Relaxed surfaces of Nb4Ga2C (Fd-3m)

Miller indices refer to the conventional cell with roughly a = 12.0 Å. A slab's termination, or an adsorbate's site, needn't be the most stable one. Unless it was free, the lattice is the bulk crystal's, which may come from another functional.

A (111) slab (8 C, 16 Ga and 32 Nb atoms), relaxed in r2SCAN with the first 21 atoms held:
56
Lattice="8.4368 0 0 -4.2184 7.3065 0 0 0 27.0889" pbc="T T F"
Nb 4.695 0.275 11.866
Nb 7.96 0.275 11.866
Nb 6.328 3.103 11.866
C 0 2.435 12.338
C 4.218 2.435 12.338
Nb -2.109 6.089 12.338
C 2.109 6.089 12.338
Nb 2.109 1.768 12.81
Nb 0.476 4.596 12.81
Nb 3.742 4.596 12.81
Ga -2.109 4.271 14.279
Ga -3.684 6.998 14.279
Ga -0.535 6.998 14.279
Nb -0.476 2.16 14.532
Nb 4.695 2.16 14.532
Nb 2.109 6.639 14.532
Ga 2.109 3.653 14.715
Nb 2.109 1.218 15.783
C 6.328 1.218 15.783
Nb 0 4.871 15.783
Nb 4.218 4.871 15.783
Ga -0.457 2.172 7.108
Ga 4.675 2.172 7.108
Ga 2.109 6.616 7.108
Ga -2.109 6.089 7.703
Nb 2.109 1.762 7.843
Nb 0.471 4.599 7.843
Nb 3.747 4.599 7.843
Nb 4.325 0.062 8.686
Nb 8.33 0.062 8.686
Nb 6.328 3.53 8.686
C 2.109 3.653 8.894
Ga 6.328 1.218 9.965
Nb 0.498 2.723 10.183
Nb 3.72 2.723 10.183
Nb 2.109 5.513 10.183
Ga 2.109 0.503 10.314
Ga -0.619 5.228 10.314
Ga 4.837 5.228 10.314
Nb 4.688 0.271 16.992
Nb 7.968 0.271 16.992
Nb 6.328 3.112 16.992
Ga -2.109 6.089 16.965
Ga 0.629 2.799 17.391
Ga 3.589 2.799 17.391
Ga 2.109 5.362 17.391
Nb 2.109 0.796 18.767
Nb -0.365 5.082 18.767
Nb 4.584 5.082 18.767
C -2.109 3.668 19.253
C -4.206 7.299 19.253
C -0.012 7.299 19.253
Nb -0.631 2.071 19.556
Nb 4.849 2.071 19.556
Nb 2.109 3.653 19.616
Nb 2.109 6.817 19.556

A (211) slab (20 C, 40 Ga and 80 Nb atoms), relaxed in r2SCAN with the first 52 atoms held:
140
Lattice="8.4368 0 0 0 20.6658 0 0 0 26.9575" pbc="T T F"
Nb 0.476 1.25 11.318
Nb 3.742 1.25 11.318
Nb 0.476 16.749 11.318
Nb 3.742 16.749 11.318
Ga 0.535 8.393 11.352
Ga 3.684 8.393 11.352
Ga 6.328 15.281 11.644
Nb 6.328 2.972 11.711
Nb 6.328 8.139 11.711
C 2.109 0 12.261
Nb 6.328 0 12.261
Ga 2.109 5.821 12.261
Nb 2.109 10.333 12.261
C 6.328 10.333 12.261
Ga 2.109 14.845 12.261
Nb 6.328 12.527 12.811
Nb 6.328 17.694 12.811
Ga 6.328 5.385 12.878
Nb 0.476 3.916 13.204
Nb 3.742 3.916 13.204
Ga 0.535 12.273 13.17
Ga 3.684 12.273 13.17
Nb 0.476 19.416 13.204
Nb 3.742 19.416 13.204
Nb 0 6.889 13.479
Nb 4.218 6.889 13.479
C 0 17.222 13.479
C 4.218 17.222 13.479
Ga 4.753 1.504 13.787
Ga 7.902 1.504 13.787
Nb 4.695 9.861 13.754
Nb 7.96 9.861 13.754
Nb 4.695 15.027 13.754
Nb 7.96 15.027 13.754
Nb 2.109 1.25 14.146
Ga 2.109 8.393 14.079
Nb 2.109 16.749 14.146
C 2.109 3.444 14.696
Nb 6.328 3.444 14.696
Ga 6.328 7.956 14.696
Nb 2.109 13.777 14.696
C 6.328 13.777 14.696
Ga 6.328 19.598 14.696
Nb 2.109 5.639 15.247
Nb 2.109 10.805 15.247
Ga 2.109 19.162 15.314
Ga 4.753 5.385 15.606
Ga 7.902 5.385 15.606
Nb 4.695 12.527 15.639
Nb 7.96 12.527 15.639
Nb 4.695 17.694 15.639
Nb 7.96 17.694 15.639
Ga 2.109 19.393 7.248
Nb 2.109 3.801 7.727
C 2.109 13.317 7.816
C 6.328 3.577 7.893
Ga 0.446 5.765 8.019
Ga 3.772 5.765 8.019
Ga 6.328 19.073 8.013
Nb 6.328 5.549 8.194
Nb 6.328 10.45 8.222
Nb 0.418 12.421 8.387
Nb 3.801 12.421 8.387
Nb 0.106 20.637 8.434
Nb 4.113 20.637 8.434
Nb 0.438 17.751 8.538
Nb 3.78 17.751 8.538
C 0.035 10.255 8.614
C 4.183 10.255 8.614
Ga 4.729 15.174 8.598
Ga 7.926 15.174 8.598
Nb 4.66 3.085 8.969
Nb 7.995 3.085 8.969
Nb 4.778 8.193 8.97
Nb 7.877 8.193 8.97
Ga 2.109 1.537 9.097
Nb 2.109 14.909 9.313
Nb 2.109 9.8 9.366
Ga 6.328 12.829 9.428
Ga 6.328 0.944 9.748
Nb 2.109 6.885 9.653
Nb 6.328 16.98 9.687
C 2.109 17.194 9.808
C 6.328 6.903 9.878
Nb 2.109 3.87 10.445
Nb 2.109 19.447 10.377
Ga 2.109 12.277 10.497
Ga 4.849 19.164 10.656
Ga 7.806 19.164 10.656
Nb 4.66 5.653 10.759
Nb 7.995 5.653 10.759
Nb 4.734 10.839 10.813
Nb 7.921 10.839 10.813
Nb 4.295 13.802 10.947
Nb 8.36 13.802 10.947
C 4.222 3.45 11.066
C 8.433 3.45 11.066
C 0.001 10.328 15.862
C 4.218 10.328 15.862
Nb 0.016 20.611 15.971
Nb 4.202 20.611 15.971
Nb 0.463 2.95 16.117
Nb 3.755 2.95 16.117
Nb 0.419 8.097 16.15
Nb 3.8 8.097 16.15
Ga 0.665 15.336 16.305
Ga 3.553 15.336 16.305
Nb 6.328 9.845 16.541
Nb 6.328 15.04 16.546
Ga 6.328 1.527 16.653
Ga 2.109 1.043 17.146
C 2.109 6.949 17.088
C 6.328 17.261 17.13
Ga 2.109 12.817 17.245
Nb 6.328 6.854 17.259
Nb 2.109 17.597 17.355
Nb 6.328 19.472 17.541
Nb 6.328 4.03 17.615
Nb 0.538 10.659 17.863
Nb 3.68 10.659 17.863
Nb 0.566 5.658 18.008
Nb 3.652 5.658 18.008
Ga 6.328 11.996 18.077
C 4.25 3.576 18.343
C 8.405 3.576 18.343
Nb 4.379 13.766 18.433
Nb 8.276 13.766 18.433
Nb 4.671 16.741 18.422
Nb 7.985 16.741 18.422
Nb 4.395 1.414 18.561
Nb 8.26 1.414 18.561
Nb 2.109 8.409 18.637
Ga 0.374 19.361 18.62
Ga 3.844 19.361 18.62
Nb 2.109 3.202 18.702
Ga 4.843 8.363 18.772
Ga 7.812 8.363 18.772
Ga 2.109 15.37 18.843
Ga 6.328 15.046 19.65
Nb 2.109 0.534 19.769

A (110) slab (12 C, 24 Ga and 48 Nb atoms), relaxed in r2SCAN with the first 28 atoms held:
84
Lattice="8.4368 0 0 0 11.9314 0 0 0 25.8606" pbc="T T F"
Ga 2.109 5.588 11.608
Ga 6.328 6.344 11.608
Nb 4.695 1.491 11.667
Nb 7.96 1.491 11.667
Nb 0.476 10.44 11.667
Nb 3.742 10.44 11.667
Nb 2.109 2.983 12.143
C 6.328 2.983 12.143
C 2.109 8.949 12.143
Nb 6.328 8.949 12.143
Nb 4.695 4.474 12.619
Nb 7.96 4.474 12.619
Nb 0.476 7.457 12.619
Nb 3.742 7.457 12.619
Ga 2.109 0.378 12.678
Ga 6.328 11.553 12.678
Nb 0 0 14.252
Nb 4.218 0 14.252
Nb 6.328 2.165 14.252
Ga 0.535 2.605 14.252
Ga 3.684 2.605 14.252
Nb 2.109 5.148 14.252
C 0 5.966 14.252
C 4.218 5.966 14.252
Nb 6.328 6.783 14.252
Ga 4.753 9.327 14.252
Ga 7.902 9.327 14.252
Nb 2.109 9.766 14.252
Ga 2.109 0.464 7.259
Ga 6.328 11.467 7.259
Nb 4.667 4.283 7.699
Nb 7.988 4.283 7.699
Nb 0.448 7.649 7.699
Nb 3.77 7.649 7.699
Nb 2.109 2.912 7.834
Nb 6.328 9.019 7.834
C 6.328 2.935 7.898
Ga 2.109 5.566 7.884
Ga 6.328 6.365 7.884
C 2.109 8.997 7.898
Nb 4.804 1.458 8.49
Nb 7.851 1.458 8.49
Nb 0.586 10.473 8.49
Nb 3.633 10.473 8.49
Nb 0 5.966 9.917
Nb 4.218 5.966 9.917
Nb 2.109 0.811 10.004
Ga 0.581 3.34 10.02
Ga 3.637 3.34 10.02
Ga 4.799 8.591 10.02
Ga 7.856 8.591 10.02
Nb 6.328 11.12 10.004
C 0 0 10.059
C 4.218 0 10.059
Nb 6.328 3.789 10.098
Nb 2.109 8.142 10.098
Ga 2.109 0.298 15.779
Ga 6.328 11.634 15.779
Nb 4.684 4.522 15.88
Nb 7.971 4.522 15.88
Nb 0.466 7.409 15.88
Nb 3.753 7.409 15.88
C 6.328 3.037 16.33
C 2.109 8.895 16.33
Nb 2.109 2.864 16.378
Nb 6.328 9.067 16.378
Nb 4.704 1.547 16.888
Nb 7.951 1.547 16.888
Nb 0.486 10.385 16.888
Nb 3.732 10.385 16.888
Ga 2.109 5.473 16.983
Ga 6.328 6.458 16.983
C 0 0 18.238
C 4.218 0 18.238
Nb 6.328 3.936 18.25
Nb 2.109 7.995 18.25
Nb 2.109 0.71 18.354
Nb 6.328 11.222 18.354
Ga 0.613 3.416 18.589
Ga 3.605 3.416 18.589
Nb 0 5.966 18.551
Nb 4.218 5.966 18.551
Ga 4.832 8.515 18.589
Ga 7.824 8.515 18.589

A (100) slab (8 C, 16 Ga and 32 Nb atoms), relaxed in r2SCAN with the first 23 atoms held:
56
Lattice="8.4368 0 0 0 8.4368 0 0 0 26.0377" pbc="T T F"
Nb 6.328 4.218 11.047
Ga 6.328 1.575 11.486
Ga 6.328 6.862 11.486
Nb 0 0 11.864
Nb 4.218 0 11.864
C 0 4.218 11.864
C 4.218 4.218 11.864
Ga 2.109 1.575 12.242
Ga 2.109 6.862 12.242
Nb 2.109 4.218 12.682
Nb 4.695 2.586 13.356
Nb 7.96 2.586 13.356
Nb 4.695 5.851 13.356
Nb 7.96 5.851 13.356
Nb 6.328 0 14.029
Ga 0.535 0 14.469
Ga 3.684 0 14.469
Nb 2.109 2.109 14.847
C 6.328 2.109 14.847
Nb 2.109 6.328 14.847
C 6.328 6.328 14.847
Ga 0.535 4.218 15.225
Ga 3.684 4.218 15.225
Nb 0.746 1.658 7.55
Nb 3.473 1.658 7.55
Nb 0.746 6.779 7.55
Nb 3.473 6.779 7.55
Ga 4.759 4.218 7.983
Ga 7.896 4.218 7.983
Nb 2.109 4.218 8.44
Nb 6.328 2.159 8.759
Nb 6.328 6.278 8.759
C 2.109 2.091 9.083
C 2.109 6.346 9.083
Ga 4.758 0 9.248
Ga 7.898 0 9.248
Nb 2.109 0 9.868
Nb 0.413 2.61 10.364
Nb 3.806 2.61 10.364
Nb 0.413 5.827 10.364
Nb 3.806 5.827 10.364
Nb 6.328 4.218 15.659
Nb 4.677 1.767 16.355
Nb 7.978 1.767 16.355
Nb 4.677 6.67 16.355
Nb 7.978 6.67 16.355
Nb 2.109 0 16.801
C 4.322 0 17.412
C 8.334 0 17.412
Ga 2.109 2.675 17.505
Ga 2.109 5.762 17.505
Nb 4.263 4.218 17.934
Nb 8.393 4.218 17.934
Nb 6.328 0 18.129
Ga 6.328 2.673 18.313
Ga 6.328 5.764 18.313
